Relaxed structures from a DFT study of Te on C's site at the coherent twin boundary on (111) in C (Fd-3m)

They can include metastable forms and reference structures, such as a clean host or a free molecule. Learned potentials proposed many of the starting structures, and made any amorphous part.

A guest at one site (C431Te), relaxed in r2SCAN:
432
Lattice="7.5515 -4.3599 0 0 8.7197 0 0 0 37.0507" pbc="T T T"
C 6.272 -2.19 1.477
C 2.497 -0.011 1.479
C 5.012 -0.009 1.472
C 7.53 -0.01 1.476
C 1.239 2.168 1.479
C 3.756 2.169 1.479
C 6.273 2.169 1.478
C 2.498 4.345 1.472
C 5.015 4.348 1.478
C 7.532 4.349 1.477
C 1.239 6.527 1.477
C 3.756 6.527 1.476
C 7.53 -2.919 1.99
C 3.755 -0.738 1.987
C 6.266 -0.734 1.983
C 2.497 1.442 1.994
C 5.014 1.443 1.99
C 7.531 1.442 1.991
C 1.238 3.621 1.987
C 3.756 3.621 1.99
C 6.274 3.623 1.991
C 2.497 5.794 1.983
C 5.014 5.801 1.991
C 1.237 7.981 1.99
C 7.525 -2.917 3.527
C 3.752 -0.744 3.523
C 6.259 -0.732 3.514
C 2.496 1.441 3.536
C 5.013 1.443 3.529
C 7.529 1.441 3.53
C 1.231 3.621 3.523
C 3.756 3.62 3.529
C 6.274 3.622 3.529
C 2.496 5.787 3.514
C 5.012 5.8 3.53
C 1.236 7.975 3.527
C 5.006 -1.464 4.037
C 7.506 -1.453 4.015
C 1.235 0.713 4.045
C 3.756 0.712 4.044
C 6.267 0.719 4.041
C 2.495 2.897 4.044
C 5.018 2.897 4.04
C 7.53 2.893 4.045
C 1.235 5.068 4.037
C 3.756 5.068 4.041
C 6.27 5.075 4.045
C 2.495 7.227 4.015
C 7.49 -1.443 5.531
C 2.495 7.208 5.531
C 5.005 -1.468 5.58
C 1.229 0.71 5.584
C 3.763 0.701 5.585
C 6.267 0.724 5.586
C 2.488 2.908 5.585
C 5.021 2.899 5.577
C 7.531 2.891 5.589
C 1.231 5.069 5.58
C 3.76 5.065 5.586
C 6.269 5.077 5.589
C 2.516 -0.094 6.038
C 1.177 2.225 6.038
C 6.248 -2.183 6.091
C 5.017 -0.012 6.107
C 7.513 0.005 6.094
C 3.77 2.177 6.094
C 6.274 2.173 6.109
C 5.019 4.347 6.109
C 7.53 4.347 6.105
C 2.498 4.351 6.107
C 1.233 6.503 6.091
C 3.761 6.504 6.094
C 2.564 -0.373 7.485
C 0.959 2.407 7.485
C 6.211 -2.17 7.645
C 3.894 2.248 7.62
C 7.543 4.355 7.646
C 1.227 6.464 7.645
C 5.022 -0.011 7.661
C 7.495 0.044 7.665
C 6.298 2.183 7.668
C 2.501 4.354 7.661
C 5.04 4.362 7.668
C 3.785 6.469 7.665
C 7.452 -2.859 8.147
C 1.25 7.883 8.147
C 3.803 -0.827 8.16
C 6.263 -0.72 8.184
C 5.054 1.463 8.192
C 7.523 1.453 8.182
C 3.794 3.646 8.192
C 6.29 3.632 8.184
C 1.186 3.707 8.16
C 2.508 5.785 8.184
C 5.02 5.788 8.182
Te 2.278 1.315 8.332
C 1.285 -0.707 9.747
C 0.03 1.467 9.747
C 5.049 -2.901 9.769
C 3.791 -0.729 9.784
C 6.299 -0.718 9.768
C 5.057 1.467 9.793
C 1.264 3.648 9.784
C 3.799 3.646 9.793
C 6.309 3.643 9.762
C 0.012 5.823 9.769
C 2.527 5.815 9.768
C 2.62 1.513 10.207
C 3.79 -2.178 10.294
C 6.307 -2.163 10.293
C 0.023 0.013 10.263
C 5.052 0.007 10.293
C 6.317 2.192 10.295
C 0.009 4.371 10.294
C 2.532 4.372 10.293
C 5.057 4.374 10.295
C 1.28 6.544 10.293
C 2.558 -0.005 10.403
C 1.275 2.217 10.403
C 3.857 2.227 10.421
C 3.796 -2.174 11.847
C 6.311 -2.164 11.843
C 0.025 0.014 11.831
C 5.056 0.011 11.849
C 6.321 2.197 11.85
C 0.015 4.374 11.847
C 2.537 4.373 11.849
C 5.063 4.376 11.85
C 1.281 6.548 11.843
C 2.546 -0.017 11.907
C 1.259 2.213 11.907
C 3.85 2.223 11.927
C 6.318 -3.617 12.354
C 2.54 -1.458 12.387
C 5.054 -1.443 12.36
C 1.276 0.737 12.381
C 3.813 0.739 12.397
C 6.315 0.741 12.36
C 0.007 2.929 12.387
C 2.547 2.933 12.397
C 5.084 2.935 12.405
C 1.277 5.099 12.36
C 3.799 5.098 12.36
C 0.027 7.28 12.354
C 6.317 -3.619 13.903
C 2.539 -1.452 13.918
C 5.054 -1.442 13.905
C 1.276 0.737 13.914
C 3.805 0.738 13.922
C 6.314 0.74 13.906
C 0.012 2.925 13.918
C 2.542 2.927 13.922
C 5.073 2.929 13.929
C 1.279 5.098 13.905
C 3.798 5.098 13.906
C 0.024 7.281 13.903
C 5.056 -2.894 14.417
C 1.28 -0.718 14.423
C 3.798 -0.718 14.426
C 6.31 -0.712 14.425
C 0.018 1.467 14.423
C 2.54 1.466 14.425
C 5.062 1.469 14.43
C 1.277 3.649 14.426
C 3.803 3.65 14.43
C 6.323 3.651 14.429
C 0.021 5.826 14.417
C 2.538 5.82 14.425
C 5.054 -2.896 15.958
C 1.278 -0.717 15.961
C 3.796 -0.718 15.962
C 6.309 -0.714 15.962
C 0.018 1.465 15.961
C 2.537 1.465 15.961
C 5.057 1.465 15.964
C 1.276 3.646 15.962
C 3.797 3.647 15.964
C 6.318 3.648 15.964
C 0.019 5.825 15.958
C 2.536 5.821 15.962
C 3.795 -2.171 16.473
C 6.311 -2.168 16.472
C 0.02 0.012 16.476
C 2.536 0.01 16.473
C 5.053 0.011 16.475
C 1.277 2.191 16.473
C 3.796 2.191 16.474
C 6.314 2.192 16.474
C 0.017 4.372 16.473
C 2.536 4.37 16.475
C 5.055 4.372 16.474
C 1.277 6.549 16.472
C 3.792 -2.171 18.01
C 6.309 -2.17 18.01
C 0.017 0.01 18.012
C 2.533 0.009 18.01
C 5.05 0.009 18.011
C 1.275 2.19 18.01
C 3.792 2.189 18.01
C 6.31 2.19 18.011
C 0.015 4.37 18.01
C 2.533 4.369 18.011
C 5.052 4.37 18.011
C 1.275 6.549 18.01
C 6.309 -3.624 18.523
C 2.533 -1.445 18.522
C 5.049 -1.445 18.522
C 1.274 0.736 18.523
C 3.791 0.736 18.523
C 6.308 0.736 18.523
C 0.015 2.916 18.522
C 2.532 2.915 18.523
C 5.05 2.916 18.522
C 1.274 5.095 18.522
C 3.791 5.095 18.523
C 0.016 7.276 18.523
C 6.306 -3.626 20.06
C 2.53 -1.446 20.059
C 5.047 -1.446 20.059
C 1.272 0.734 20.06
C 3.788 0.734 20.059
C 6.306 0.734 20.059
C 0.013 2.914 20.059
C 2.53 2.914 20.059
C 5.047 2.914 20.059
C 1.271 5.094 20.059
C 3.789 5.094 20.059
C 0.013 7.274 20.06
C 5.046 -2.9 20.571
C 1.271 -0.72 20.571
C 3.788 -0.72 20.571
C 6.305 -0.72 20.571
C 0.012 1.46 20.571
C 2.529 1.46 20.572
C 5.046 1.46 20.571
C 1.27 3.64 20.571
C 3.788 3.64 20.571
C 6.305 3.64 20.571
C 0.012 5.82 20.571
C 2.529 5.82 20.571
C 5.043 -2.901 22.108
C 1.268 -0.721 22.108
C 3.785 -0.721 22.108
C 6.302 -0.721 22.108
C 0.009 1.459 22.108
C 2.526 1.459 22.108
C 5.043 1.459 22.108
C 1.268 3.639 22.108
C 3.785 3.639 22.108
C 6.302 3.639 22.108
C 0.009 5.819 22.108
C 2.526 5.818 22.108
C 3.784 -2.175 22.62
C 6.301 -2.175 22.62
C 0.008 0.005 22.62
C 2.525 0.005 22.62
C 5.043 0.005 22.62
C 1.267 2.185 22.62
C 3.784 2.185 22.62
C 6.301 2.185 22.62
C 0.008 4.365 22.62
C 2.525 4.365 22.62
C 5.043 4.365 22.62
C 1.267 6.545 22.62
C 3.781 -2.177 24.157
C 6.298 -2.177 24.157
C 0.006 0.003 24.157
C 2.523 0.003 24.157
C 5.04 0.003 24.157
C 1.264 2.183 24.157
C 3.781 2.183 24.157
C 6.298 2.183 24.157
C 0.006 4.363 24.157
C 2.523 4.363 24.157
C 5.04 4.363 24.157
C 1.264 6.543 24.157
C 6.298 -3.63 24.669
C 2.522 -1.45 24.669
C 5.039 -1.45 24.669
C 1.263 0.729 24.669
C 3.78 0.729 24.669
C 6.298 0.729 24.669
C 0.005 2.909 24.669
C 2.522 2.909 24.669
C 5.039 2.909 24.669
C 1.263 5.089 24.669
C 3.78 5.089 24.669
C 0.005 7.269 24.669
C 6.295 -3.632 26.204
C 2.519 -1.452 26.204
C 5.036 -1.452 26.204
C 1.261 0.728 26.204
C 3.778 0.728 26.204
C 6.295 0.728 26.204
C 0.002 2.908 26.204
C 2.519 2.908 26.204
C 5.036 2.908 26.204
C 1.261 5.088 26.204
C 3.778 5.088 26.204
C 0.002 7.268 26.204
C 5.035 -2.906 26.72
C 1.26 -0.726 26.72
C 3.777 -0.726 26.72
C 6.294 -0.726 26.72
C 0.001 1.454 26.72
C 2.518 1.454 26.72
C 5.035 1.454 26.72
C 1.26 3.634 26.72
C 3.777 3.634 26.72
C 6.294 3.634 26.72
C 0.001 5.814 26.72
C 2.518 5.814 26.72
C 7.549 -2.908 28.281
C 3.774 -0.728 28.281
C 6.291 -0.728 28.281
C 2.515 1.452 28.281
C 5.032 1.452 28.281
C 7.549 1.452 28.281
C 1.256 3.632 28.281
C 3.774 3.632 28.281
C 6.291 3.632 28.281
C 2.515 5.812 28.281
C 5.032 5.812 28.281
C 1.256 7.992 28.281
C 5.031 -1.455 28.797
C 7.549 -1.455 28.797
C 1.256 0.725 28.797
C 3.773 0.725 28.797
C 6.29 0.725 28.797
C 2.514 2.905 28.797
C 5.031 2.905 28.797
C 7.549 2.905 28.797
C 1.256 5.085 28.797
C 3.773 5.085 28.797
C 6.29 5.085 28.797
C 2.514 7.265 28.797
C 5.029 -1.457 30.332
C 7.546 -1.456 30.332
C 1.253 0.723 30.332
C 3.77 0.723 30.332
C 6.287 0.723 30.332
C 2.511 2.903 30.332
C 5.029 2.903 30.332
C 7.546 2.903 30.332
C 1.253 5.083 30.332
C 3.77 5.083 30.332
C 6.287 5.083 30.332
C 2.511 7.263 30.332
C 6.286 -2.184 30.844
C 2.511 -0.004 30.844
C 5.028 -0.004 30.844
C 7.545 -0.004 30.844
C 1.252 2.176 30.844
C 3.769 2.176 30.844
C 6.286 2.176 30.844
C 2.511 4.356 30.844
C 5.028 4.356 30.844
C 7.545 4.356 30.844
C 1.252 6.536 30.844
C 3.769 6.536 30.844
C 6.284 -2.185 32.381
C 2.508 -0.005 32.381
C 5.025 -0.005 32.381
C 7.542 -0.005 32.381
C 1.249 2.175 32.381
C 3.766 2.175 32.381
C 6.284 2.175 32.381
C 2.508 4.355 32.381
C 5.025 4.355 32.381
C 7.542 4.355 32.381
C 1.249 6.534 32.381
C 3.766 6.534 32.381
C 7.541 -2.912 32.893
C 3.765 -0.732 32.893
C 6.283 -0.732 32.893
C 2.507 1.447 32.893
C 5.024 1.448 32.893
C 7.541 1.448 32.893
C 1.248 3.627 32.893
C 3.766 3.627 32.893
C 6.283 3.627 32.893
C 2.507 5.807 32.893
C 5.024 5.807 32.893
C 1.248 7.987 32.893
C 7.539 -2.914 34.43
C 3.763 -0.734 34.43
C 6.28 -0.734 34.43
C 2.504 1.446 34.429
C 5.021 1.446 34.43
C 7.539 1.446 34.43
C 1.246 3.626 34.43
C 3.763 3.626 34.43
C 6.28 3.626 34.43
C 2.504 5.806 34.43
C 5.021 5.806 34.43
C 1.246 7.986 34.43
C 5.021 -1.461 34.942
C 7.538 -1.461 34.942
C 1.245 0.719 34.942
C 3.761 0.719 34.941
C 6.279 0.719 34.942
C 2.503 2.898 34.941
C 5.021 2.899 34.942
C 7.538 2.899 34.942
C 1.245 5.079 34.942
C 3.762 5.078 34.942
C 6.279 5.079 34.942
C 2.503 7.259 34.942
C 5.018 -1.462 36.478
C 7.535 -1.463 36.479
C 1.242 0.717 36.479
C 3.758 0.718 36.478
C 6.276 0.718 36.478
C 2.501 2.896 36.478
C 5.018 2.897 36.48
C 7.535 2.897 36.479
C 1.242 5.077 36.478
C 3.76 5.077 36.478
C 6.276 5.077 36.479
C 2.501 7.257 36.479
C 6.275 -2.19 36.991
C 2.499 -0.009 36.992
C 5.016 -0.009 36.989
C 7.534 -0.009 36.99
C 1.241 2.169 36.992
C 3.758 2.17 36.991
C 6.276 2.17 36.991
C 2.5 4.348 36.989
C 5.017 4.35 36.991
C 7.534 4.35 36.991
C 1.241 6.53 36.991
C 3.759 6.529 36.99

A guest at one site (C431Te), relaxed in r2SCAN:
432
Lattice="7.5515 -4.3599 0 0 8.7197 0 0 0 37.0507" pbc="T T T"
C 3.78 -2.175 1.487
C 6.298 -2.175 1.488
C 0.007 0.004 1.491
C 2.527 0.005 1.487
C 5.041 0.004 1.491
C 1.268 2.186 1.487
C 3.786 2.186 1.485
C 6.299 2.182 1.488
C 0.007 4.361 1.487
C 2.524 4.364 1.491
C 5.039 4.364 1.488
C 1.266 6.542 1.488
C 5.036 -2.9 1.997
C 1.269 -0.724 2
C 3.783 -0.723 2.004
C 6.299 -0.723 2.004
C 0.008 1.461 2
C 2.533 1.462 1.993
C 5.042 1.457 2.004
C 1.266 3.638 2.004
C 3.783 3.638 2.004
C 6.297 3.636 2.001
C 0.007 5.811 1.997
C 2.524 5.817 2.004
C 5.032 -2.898 3.531
C 1.274 -0.724 3.535
C 3.784 -0.723 3.546
C 6.299 -0.722 3.548
C 0.01 1.465 3.535
C 2.538 1.465 3.524
C 5.042 1.456 3.547
C 1.266 3.639 3.546
C 3.782 3.638 3.547
C 6.294 3.634 3.539
C 0.006 5.807 3.531
C 2.524 5.816 3.548
C 6.281 -3.617 4.032
C 1.296 0.748 4.022
C 0.008 7.248 4.032
C 2.528 -1.452 4.061
C 5.04 -1.45 4.06
C 3.786 0.731 4.057
C 6.299 0.73 4.062
C 0.007 2.916 4.061
C 2.526 2.913 4.057
C 5.037 2.908 4.064
C 1.264 5.09 4.06
C 3.781 5.09 4.062
C 1.299 0.75 5.544
C 6.286 -3.618 5.556
C 2.533 -1.455 5.609
C 5.042 -1.452 5.607
C 3.785 0.726 5.604
C 6.295 0.731 5.61
C 0.006 2.921 5.609
C 2.521 2.914 5.604
C 5.028 2.903 5.612
C 1.263 5.092 5.607
C 3.781 5.086 5.61
C 0.009 7.253 5.556
C 0.041 0.024 5.86
C 3.79 -2.186 6.131
C 6.303 -2.166 6.125
C 2.54 -0.004 6.118
C 5.039 -0.004 6.125
C 1.266 2.202 6.118
C 3.766 2.174 6.132
C 6.276 2.182 6.135
C 5.027 4.344 6.135
C 0.002 4.376 6.131
C 2.516 4.365 6.125
C 1.276 6.542 6.125
C 6.285 -2.107 7.694
C 2.604 -0.017 7.684
C 5.027 -0.028 7.676
C 7.545 0.024 7.684
C 6.191 2.094 7.704
C 3.737 2.158 7.683
C 1.287 2.264 7.684
C 4.909 4.314 7.704
C 2.489 4.367 7.676
C 1.318 6.496 7.694
C 3.793 6.523 7.684
Te 7.446 4.299 7.794
C 3.83 -0.749 8.198
C 6.274 -0.685 8.201
C 4.975 1.37 8.205
C 2.512 1.45 8.209
C 7.54 1.464 8.221
C 3.674 3.624 8.205
C 1.266 3.692 8.198
C 2.544 5.776 8.201
C 5.038 5.798 8.221
C 1.553 -0.853 8.294
C 0.038 1.772 8.293
C 5.744 3.316 8.419
C 1.35 -0.739 9.822
C 3.799 -0.746 9.785
C 6.285 -0.719 9.783
C 4.999 1.39 9.792
C 0.035 1.539 9.822
C 2.513 1.451 9.786
C 7.54 1.463 9.786
C 5.991 3.459 9.765
C 3.703 3.635 9.792
C 1.253 3.663 9.785
C 2.519 5.802 9.783
C 5.037 5.798 9.786
C 0.077 0.045 10.245
C 6.292 -2.172 10.315
C 2.559 -0.007 10.319
C 5.024 -0.031 10.311
C 7.543 0.007 10.299
C 6.238 2.12 10.325
C 1.273 2.22 10.319
C 3.753 2.167 10.3
C 4.955 4.342 10.325
C 2.485 4.367 10.311
C 1.265 6.535 10.315
C 3.778 6.528 10.299
C 6.285 -2.18 11.845
C 0 0 11.797
C 7.543 -0.001 11.844
C 3.765 2.173 11.844
C 6.276 2.161 11.848
C 5.01 4.355 11.848
C 1.254 6.532 11.845
C 3.771 6.533 11.844
C 2.527 -0.001 11.85
C 5.028 -0.013 11.851
C 1.262 2.189 11.85
C 2.503 4.361 11.851
C 1.257 0.726 12.347
C 7.543 2.904 12.334
C 6.287 5.08 12.334
C 5.028 -1.46 12.363
C 7.547 -1.454 12.357
C 3.774 0.722 12.365
C 6.284 0.717 12.365
C 2.513 2.907 12.365
C 5.022 2.899 12.358
C 1.25 5.084 12.363
C 3.763 5.084 12.365
C 2.515 7.262 12.357
C 5.029 -1.459 13.898
C 7.546 -1.456 13.895
C 1.255 0.724 13.889
C 3.773 0.724 13.9
C 6.287 0.72 13.899
C 2.513 2.905 13.9
C 5.027 2.902 13.896
C 7.545 2.907 13.883
C 1.251 5.084 13.898
C 3.767 5.085 13.899
C 6.29 5.081 13.883
C 2.512 7.263 13.895
C 7.547 -2.911 14.402
C 3.771 -0.73 14.41
C 6.288 -0.731 14.411
C 5.03 1.45 14.411
C 2.513 1.451 14.408
C 7.545 1.452 14.405
C 1.253 3.631 14.41
C 3.77 3.631 14.411
C 6.288 3.63 14.401
C 2.511 5.811 14.411
C 5.03 5.808 14.405
C 1.253 7.991 14.402
C 7.547 -2.91 15.943
C 3.771 -0.73 15.947
C 6.289 -0.73 15.948
C 2.513 1.451 15.946
C 5.03 1.451 15.948
C 7.547 1.453 15.945
C 1.254 3.631 15.947
C 3.772 3.631 15.948
C 6.289 3.631 15.943
C 2.512 5.811 15.948
C 5.031 5.809 15.945
C 1.253 7.991 15.943
C 6.289 -2.183 16.458
C 2.513 -0.003 16.458
C 5.03 -0.003 16.46
C 7.547 -0.002 16.459
C 1.254 2.177 16.458
C 3.772 2.177 16.46
C 6.289 2.178 16.458
C 2.513 4.358 16.46
C 5.031 4.357 16.458
C 7.547 4.357 16.457
C 1.254 6.538 16.458
C 3.772 6.537 16.459
C 6.29 -2.182 17.997
C 2.513 -0.002 17.997
C 5.031 -0.002 17.998
C 7.548 -0.001 17.997
C 1.255 2.178 17.997
C 3.772 2.178 17.998
C 6.29 2.179 17.997
C 2.514 4.358 17.998
C 5.032 4.358 17.997
C 7.548 4.358 17.996
C 1.255 6.538 17.997
C 3.773 6.537 17.997
C 5.031 -1.455 18.51
C 7.548 -1.455 18.51
C 1.255 0.725 18.51
C 3.772 0.725 18.51
C 6.29 0.725 18.51
C 2.514 2.905 18.51
C 5.031 2.905 18.51
C 7.548 2.905 18.51
C 1.255 5.085 18.51
C 3.773 5.085 18.51
C 6.29 5.084 18.51
C 2.514 7.265 18.51
C 5.032 -1.455 20.049
C 7.549 -1.455 20.048
C 1.256 0.725 20.048
C 3.773 0.725 20.049
C 6.291 0.725 20.049
C 2.515 2.905 20.049
C 5.032 2.905 20.049
C 7.549 2.905 20.049
C 1.256 5.085 20.049
C 3.774 5.085 20.049
C 6.291 5.085 20.049
C 2.515 7.265 20.048
C 7.549 -2.908 20.561
C 3.774 -0.728 20.561
C 6.291 -0.728 20.561
C 2.515 1.452 20.561
C 5.032 1.452 20.561
C 7.549 1.452 20.561
C 1.256 3.632 20.561
C 3.774 3.632 20.561
C 6.291 3.632 20.561
C 2.515 5.812 20.561
C 5.032 5.812 20.561
C 1.257 7.992 20.561
C 7.55 -2.907 22.1
C 3.775 -0.727 22.1
C 6.292 -0.727 22.1
C 2.516 1.452 22.1
C 5.033 1.453 22.1
C 7.55 1.453 22.1
C 1.257 3.632 22.1
C 3.774 3.632 22.1
C 6.292 3.632 22.1
C 2.516 5.812 22.1
C 5.033 5.812 22.1
C 1.257 7.992 22.1
C 6.292 -2.181 22.613
C 2.516 -0.001 22.613
C 5.033 -0.001 22.613
C 7.55 -0.001 22.613
C 1.258 2.179 22.613
C 3.775 2.179 22.613
C 6.292 2.179 22.613
C 2.516 4.359 22.613
C 5.033 4.359 22.613
C 7.551 4.359 22.613
C 1.258 6.539 22.613
C 3.775 6.539 22.613
C 3.776 -2.18 24.151
C 6.293 -2.18 24.151
C 0 0 24.151
C 2.517 0 24.151
C 5.034 0 24.151
C 1.258 2.18 24.151
C 3.776 2.18 24.151
C 6.293 2.18 24.151
C 0 4.36 24.151
C 2.517 4.36 24.151
C 5.034 4.36 24.151
C 1.258 6.54 24.151
C 6.293 -3.633 24.664
C 2.517 -1.453 24.664
C 5.034 -1.453 24.664
C 1.259 0.727 24.664
C 3.776 0.727 24.664
C 6.293 0.727 24.664
C 0 2.907 24.664
C 2.517 2.907 24.664
C 5.034 2.907 24.664
C 1.259 5.086 24.664
C 3.776 5.086 24.664
C 0 7.266 24.664
C 6.294 -3.633 26.201
C 2.518 -1.453 26.201
C 5.035 -1.453 26.201
C 1.259 0.727 26.201
C 3.777 0.727 26.201
C 6.294 0.727 26.201
C 0.001 2.907 26.201
C 2.518 2.907 26.201
C 5.035 2.907 26.201
C 1.259 5.087 26.201
C 3.777 5.087 26.201
C 0.001 7.267 26.201
C 5.035 -2.906 26.717
C 1.26 -0.726 26.717
C 3.777 -0.726 26.717
C 6.294 -0.726 26.717
C 0.001 1.454 26.717
C 2.518 1.454 26.717
C 5.035 1.454 26.717
C 1.26 3.634 26.717
C 3.777 3.634 26.717
C 6.294 3.634 26.717
C 0.001 5.814 26.717
C 2.518 5.814 26.717
C 5.036 -2.905 28.28
C 1.261 -0.726 28.28
C 3.778 -0.726 28.28
C 6.295 -0.726 28.28
C 0.002 1.454 28.28
C 2.519 1.454 28.28
C 5.036 1.454 28.28
C 1.261 3.634 28.28
C 3.778 3.634 28.28
C 6.295 3.634 28.28
C 0.002 5.814 28.28
C 2.519 5.814 28.28
C 6.295 -3.632 28.796
C 2.519 -1.452 28.796
C 5.037 -1.452 28.796
C 1.261 0.728 28.796
C 3.778 0.728 28.796
C 6.295 0.728 28.796
C 0.002 2.908 28.796
C 2.519 2.908 28.796
C 5.037 2.908 28.796
C 1.261 5.088 28.796
C 3.778 5.088 28.796
C 0.002 7.268 28.796
C 6.296 -3.631 30.334
C 2.52 -1.452 30.334
C 5.037 -1.452 30.334
C 1.262 0.728 30.334
C 3.779 0.728 30.334
C 6.296 0.728 30.334
C 0.003 2.908 30.334
C 2.52 2.908 30.334
C 5.037 2.908 30.334
C 1.262 5.088 30.334
C 3.779 5.088 30.334
C 0.003 7.268 30.334
C 3.779 -2.178 30.847
C 6.296 -2.178 30.847
C 0.003 0.002 30.846
C 2.52 0.002 30.847
C 5.038 0.002 30.847
C 1.262 2.182 30.847
C 3.779 2.182 30.847
C 6.296 2.182 30.847
C 0.003 4.362 30.847
C 2.52 4.362 30.847
C 5.038 4.362 30.847
C 1.262 6.542 30.847
C 3.78 -2.178 32.385
C 6.297 -2.178 32.385
C 0.004 0.002 32.385
C 2.521 0.002 32.385
C 5.038 0.002 32.385
C 1.263 2.182 32.385
C 3.78 2.182 32.385
C 6.297 2.182 32.385
C 0.004 4.362 32.385
C 2.521 4.362 32.385
C 5.038 4.362 32.385
C 1.263 6.542 32.385
C 5.039 -2.904 32.898
C 1.263 -0.724 32.898
C 3.78 -0.724 32.898
C 6.297 -0.724 32.898
C 0.004 1.456 32.898
C 2.521 1.456 32.898
C 5.039 1.456 32.898
C 1.263 3.636 32.898
C 3.78 3.636 32.898
C 6.297 3.636 32.898
C 0.004 5.816 32.898
C 2.521 5.816 32.898
C 5.039 -2.904 34.437
C 1.264 -0.724 34.436
C 3.781 -0.724 34.436
C 6.298 -0.724 34.436
C 0.005 1.456 34.436
C 2.522 1.456 34.437
C 5.04 1.456 34.436
C 1.264 3.636 34.436
C 3.781 3.636 34.436
C 6.298 3.636 34.436
C 0.005 5.816 34.437
C 2.522 5.816 34.436
C 6.298 -3.63 34.949
C 2.522 -1.45 34.949
C 5.039 -1.45 34.949
C 1.264 0.73 34.949
C 3.781 0.73 34.949
C 6.298 0.729 34.949
C 0.005 2.909 34.949
C 2.523 2.91 34.949
C 5.04 2.91 34.948
C 1.264 5.089 34.949
C 3.781 5.09 34.949
C 0.005 7.269 34.949
C 6.299 -3.63 36.489
C 2.523 -1.45 36.487
C 5.04 -1.45 36.488
C 1.265 0.73 36.488
C 3.783 0.73 36.487
C 6.299 0.73 36.488
C 0.006 2.91 36.487
C 2.524 2.911 36.487
C 5.041 2.91 36.486
C 1.265 5.089 36.488
C 3.781 5.09 36.488
C 0.006 7.27 36.489
C 3.78 -2.176 37
C 6.299 -2.176 37
C 0.006 0.004 37.002
C 2.525 0.004 37
C 5.041 0.004 37.001
C 1.265 2.184 37
C 3.784 2.185 36.998
C 6.299 2.183 37
C 0.006 4.362 37
C 2.523 4.363 37.001
C 5.04 4.364 37
C 1.265 6.543 37
